Relaxed crystal structures

Zr2TlP (R-3m), relaxed in r2SCAN+rVV10:
{"group": "R-3m", "cell": {"a": 3.615, "c": 22.633}, "sites": [["Zr", "6c", 0, 0, 0.269], ["P", "3a", 0, 0, 0], ["Tl", "3b", 0, 0, 0.5]]}

Zr2TlPbP (P3m1), relaxed in r2SCAN+rVV10:
{"group": "P3m1", "cell": {"a": 3.612, "c": 10.358}, "sites": [["P", "1a", 0, 0, 0], ["Zr", "1b", "1/3", "2/3", 0.14], ["Zr", "1c", "2/3", "1/3", 0.8604], ["Pb", "1c", "2/3", "1/3", 0.3803], ["Tl", "1b", "1/3", "2/3", 0.6328]]}

Zr2PbP (R-3m), relaxed in r2SCAN+rVV10:
{"group": "R-3m", "cell": {"a": 3.679, "c": 22.288}, "sites": [["Zr", "6c", 0, 0, 0.2703], ["P", "3a", 0, 0, 0], ["Pb", "3b", 0, 0, 0.5]]}

ZrGaP (P4/nmm), relaxed in r2SCAN+rVV10:
{"group": "P4/nmm", "origin": 2, "cell": {"a": 3.737, "c": 7.549}, "sites": [["Ga", "2a", 0.75, 0.25, 0], ["Zr", "2c", 0.25, 0.25, 0.3166], ["P", "2c", 0.25, 0.25, 0.6669]]}

AgSc2PTe2 (R3m), relaxed in r2SCAN+rVV10:
{"group": "R3m", "cell": {"a": 3.977, "c": 32.427}, "sites": [["P", "3a", 0, 0, 0], ["Sc", "3a", 0, 0, 0.3767], ["Sc", "3a", 0, 0, 0.6206], ["Te", "3a", 0, 0, 0.7662], ["Te", "3a", 0, 0, 0.2345], ["Ag", "3a", 0, 0, 0.1524]]}

CuSc2PTe2 (R3m), relaxed in r2SCAN+rVV10:
{"group": "R3m", "cell": {"a": 3.996, "c": 29.927}, "sites": [["P", "3a", 0, 0, 0], ["Sc", "3a", 0, 0, 0.3797], ["Sc", "3a", 0, 0, 0.6167], ["Te", "3a", 0, 0, 0.7747], ["Te", "3a", 0, 0, 0.2266], ["Cu", "3a", 0, 0, 0.1431]]}

Y3BPI (P3m1), relaxed in r2SCAN:
{"group": "P3m1", "cell": {"a": 3.976, "c": 10.757}, "sites": [["I", "1a", 0, 0, 0], ["Y", "1b", "1/3", "2/3", 0.2127], ["P", "1c", "2/3", "1/3", 0.3443], ["Y", "1a", 0, 0, 0.5061], ["B", "1b", "1/3", "2/3", 0.6528], ["Y", "1c", "2/3", "1/3", 0.7617]]}

Y3GaPI (P3m1), relaxed in r2SCAN:
{"group": "P3m1", "cell": {"a": 4.089, "c": 11.041}, "sites": [["I", "1a", 0, 0, 0], ["Y", "1b", "1/3", "2/3", 0.2094], ["P", "1c", "2/3", "1/3", 0.3311], ["Y", "1a", 0, 0, 0.476], ["Ga", "1b", "1/3", "2/3", 0.642], ["Y", "1c", "2/3", "1/3", 0.7845]]}

Y2CuP2I (R3m), relaxed in r2SCAN+rVV10:
{"group": "R3m", "cell": {"a": 4.022, "c": 30.308}, "sites": [["P", "3a", 0, 0, 0], ["Y", "3a", 0, 0, 0.3926], ["Y", "3a", 0, 0, 0.6197], ["P", "3a", 0, 0, 0.7766], ["I", "3a", 0, 0, 0.2174], ["Cu", "3a", 0, 0, 0.1221]]}

Zr2CuSbP2 (R3m), relaxed in r2SCAN:
{"group": "R3m", "cell": {"a": 3.765, "c": 28.996}, "sites": [["P", "3a", 0, 0, 0], ["Zr", "3a", 0, 0, 0.3872], ["Zr", "3a", 0, 0, 0.6168], ["P", "3a", 0, 0, 0.774], ["Sb", "3a", 0, 0, 0.2149], ["Cu", "3a", 0, 0, 0.1272]]}

Ca2ScP2I (P-3m1), relaxed in r2SCAN:
{"group": "P-3m1", "cell": {"a": 4.079, "c": 10.573}, "sites": [["I", "1a", 0, 0, 0], ["Ca", "2d", "1/3", "2/3", 0.2231], ["P", "2d", "1/3", "2/3", 0.6375], ["Sc", "1b", 0, 0, 0.5]]}

BaMnCuP2 (I-4m2), relaxed in r2SCAN+rVV10:
{"group": "I-4m2", "cell": {"a": 3.995, "c": 12.518}, "sites": [["Ba", "2a", 0, 0, 0], ["Cu", "2c", 0, 0.5, 0.25], ["Mn", "2d", 0, 0.5, 0.75], ["P", "4e", 0, 0, 0.3534]]}

BaCrBeP2 (I-4m2), relaxed in r2SCAN:
{"group": "I-4m2", "cell": {"a": 3.889, "c": 13.021}, "sites": [["Ba", "2a", 0, 0, 0], ["Be", "2c", 0, 0.5, 0.25], ["Cr", "2d", 0, 0.5, 0.75], ["P", "4e", 0, 0, 0.3513]]}
